Relaxed structures: K(110) on Ti-ended Ti3AlC2(0001) (312 MAX structure)

The metal film is strained to fit the substrate, and the learned potential PET-MAD placed it. DFT then relaxed the substrate's upper half and the film's two nearest planes, with the rest of the film rigid.

The strained film alone (24 K atoms), relaxed in r2SCAN+rVV10:
24
Lattice="4.5959 7.9603 0 -13.7876 2.6534 0 0 0 42.0595" pbc="T T F"
K -3.332 1.154 25.275
K -7.943 2.014 25.283
K -12.532 2.919 25.288
K -1.033 5.129 25.274
K -5.639 5.992 25.288
K -10.222 6.9 25.276
K 0.057 2.661 29.046
K -4.541 3.533 29.047
K -9.133 4.423 29.035
K 2.36 6.642 29.036
K -2.244 7.513 29.043
K -6.835 8.402 29.037
K -3.33 1.113 32.857
K -7.926 1.998 32.857
K -12.522 2.882 32.857
K -1.032 5.093 32.857
K -5.628 5.978 32.857
K -10.224 6.862 32.857
K 0.117 2.661 36.606
K -4.479 3.545 36.606
K -9.075 4.43 36.606
K 2.415 6.641 36.606
K -2.181 7.526 36.606
K -6.777 8.41 36.606

The substrate's slab alone (30 Al, 60 C and 90 Ti atoms), relaxed in r2SCAN+rVV10:
180
Lattice="4.5959 7.9603 0 -13.7876 2.6534 0 0 0 42.0595" pbc="T T F"
Al 0 0 5.5
Al -10.724 2.653 5.5
Al -7.66 2.653 5.5
Al -4.596 2.653 5.5
Al -1.532 2.653 5.5
Al 1.532 2.653 5.5
Al -9.192 5.307 5.5
Al -6.128 5.307 5.5
Al -3.064 5.307 5.5
Al 0 5.307 5.5
Al 3.064 5.307 5.5
Al -7.66 7.96 5.5
Al -4.596 7.96 5.5
Al -1.532 7.96 5.5
Al 1.532 7.96 5.5
Ti -4.596 0.884 7.735
Ti -1.532 0.884 7.735
Ti -12.256 3.538 7.735
Ti -9.192 3.538 7.735
Ti -6.128 3.538 7.735
Ti -3.064 3.538 7.735
Ti 0 3.538 7.735
Ti -10.724 6.191 7.735
Ti -7.66 6.191 7.735
Ti -4.596 6.191 7.735
Ti -1.532 6.191 7.735
Ti 1.532 6.191 7.735
Ti -9.192 8.845 7.735
Ti -6.128 8.845 7.735
Ti -3.064 8.845 7.735
C -9.192 1.769 8.824
C -6.128 1.769 8.824
C -3.064 1.769 8.824
C 0 1.769 8.824
C -10.724 4.423 8.824
C -7.66 4.423 8.824
C -4.596 4.423 8.824
C -1.532 4.423 8.824
C 1.532 4.423 8.824
C -9.192 7.076 8.824
C -6.128 7.076 8.824
C -3.064 7.076 8.824
C 0 7.076 8.824
C 3.064 7.076 8.824
C -7.66 9.729 8.824
Ti 0 0 10.104
Ti -10.724 2.653 10.104
Ti -7.66 2.653 10.104
Ti -4.596 2.653 10.104
Ti -1.532 2.653 10.104
Ti 1.532 2.653 10.104
Ti -9.192 5.307 10.104
Ti -6.128 5.307 10.104
Ti -3.064 5.307 10.104
Ti 0 5.307 10.104
Ti 3.064 5.307 10.104
Ti -7.66 7.96 10.104
Ti -4.596 7.96 10.104
Ti -1.532 7.96 10.104
Ti 1.532 7.96 10.104
C -4.596 0.884 11.401
C -1.532 0.884 11.401
C -12.256 3.538 11.401
C -9.192 3.538 11.401
C -6.128 3.538 11.401
C -3.064 3.538 11.401
C 0 3.538 11.401
C -10.724 6.191 11.401
C -7.66 6.191 11.401
C -4.596 6.191 11.401
C -1.532 6.191 11.401
C 1.532 6.191 11.401
C -9.192 8.845 11.401
C -6.128 8.845 11.401
C -3.064 8.845 11.401
Ti -9.192 1.769 12.473
Ti -6.128 1.769 12.473
Ti -3.064 1.769 12.473
Ti 0 1.769 12.473
Ti -10.724 4.423 12.473
Ti -7.66 4.423 12.473
Ti -4.596 4.423 12.473
Ti -1.532 4.423 12.473
Ti 1.532 4.423 12.473
Ti -9.192 7.076 12.473
Ti -6.128 7.076 12.473
Ti -3.064 7.076 12.473
Ti 0 7.076 12.473
Ti 3.064 7.076 12.473
Ti -7.66 9.729 12.473
Al 0 0 14.757
Al -10.724 2.653 14.757
Al -7.66 2.653 14.757
Al -4.596 2.653 14.757
Al -1.532 2.653 14.757
Al 1.532 2.653 14.757
Al -9.192 5.307 14.757
Al -6.128 5.307 14.757
Al -3.064 5.307 14.757
Al 0 5.307 14.757
Al 3.064 5.307 14.757
Al -7.66 7.96 14.757
Al -4.596 7.96 14.757
Al -1.532 7.96 14.757
Al 1.532 7.96 14.757
Ti -9.192 1.769 17.043
Ti -6.128 1.769 17.043
Ti -3.064 1.769 17.043
Ti 0 1.769 17.043
Ti -10.724 4.423 17.043
Ti -7.66 4.423 17.043
Ti -4.596 4.423 17.043
Ti -1.532 4.423 17.043
Ti 1.532 4.423 17.043
Ti -9.192 7.076 17.043
Ti -6.128 7.076 17.043
Ti -3.064 7.076 17.043
Ti 0 7.076 17.043
Ti 3.064 7.076 17.043
Ti -7.66 9.73 17.043
C -4.596 0.885 18.118
C -1.532 0.885 18.118
C -12.256 3.538 18.118
C -9.192 3.538 18.118
C -6.128 3.538 18.118
C -3.064 3.538 18.118
C 0 3.538 18.118
C -10.724 6.192 18.118
C -7.66 6.192 18.118
C -4.596 6.192 18.118
C -1.532 6.192 18.118
C 1.532 6.192 18.118
C -9.192 8.845 18.118
C -6.128 8.845 18.118
C -3.064 8.845 18.118
Ti 0 0 19.396
Ti -10.723 2.654 19.396
Ti -7.66 2.654 19.396
Ti -4.596 2.654 19.396
Ti -1.532 2.654 19.396
Ti 1.532 2.654 19.396
Ti -9.192 5.307 19.396
Ti -6.128 5.307 19.396
Ti -3.064 5.307 19.396
Ti 0 5.307 19.396
Ti 3.064 5.307 19.396
Ti -7.66 7.961 19.396
Ti -4.596 7.961 19.396
Ti -1.532 7.961 19.396
Ti 1.532 7.961 19.396
C -9.191 1.769 20.725
C -6.128 1.769 20.725
C -3.064 1.769 20.725
C 0 1.769 20.725
C -10.723 4.423 20.725
C -7.66 4.423 20.725
C -4.596 4.423 20.725
C -1.532 4.423 20.725
C 1.532 4.423 20.725
C -9.191 7.076 20.725
C -6.128 7.076 20.725
C -3.064 7.076 20.725
C 0 7.076 20.725
C 3.064 7.076 20.725
C -7.659 9.729 20.725
Ti -4.596 0.884 21.748
Ti -1.532 0.884 21.748
Ti -12.256 3.538 21.748
Ti -9.192 3.538 21.748
Ti -6.128 3.538 21.748
Ti -3.064 3.538 21.748
Ti 0 3.538 21.748
Ti -10.724 6.191 21.748
Ti -7.66 6.191 21.748
Ti -4.596 6.191 21.748
Ti -1.532 6.191 21.748
Ti 1.532 6.191 21.748
Ti -9.192 8.845 21.748
Ti -6.128 8.845 21.748
Ti -3.064 8.845 21.748

The strained film alone (24 K atoms), relaxed in r2SCAN+rVV10:
24
Lattice="4.5959 7.9603 0 -13.7876 2.6534 0 0 0 42.0595" pbc="T T F"
K -3.301 1.075 23.928
K -7.897 1.96 23.928
K -12.493 2.844 23.928
K -1.003 5.055 23.928
K -5.599 5.94 23.928
K -10.195 6.824 23.928
K 0.145 2.623 27.677
K -4.45 3.507 27.677
K -9.046 4.392 27.677
K 2.443 6.603 27.677
K -2.152 7.487 27.677
K -6.748 8.372 27.677
K -3.301 1.075 31.426
K -7.897 1.96 31.426
K -12.493 2.844 31.426
K -1.003 5.055 31.426
K -5.599 5.94 31.426
K -10.195 6.824 31.426
K 0.145 2.623 35.174
K -4.45 3.507 35.174
K -9.046 4.392 35.174
K 2.443 6.603 35.174
K -2.152 7.487 35.174
K -6.748 8.372 35.174
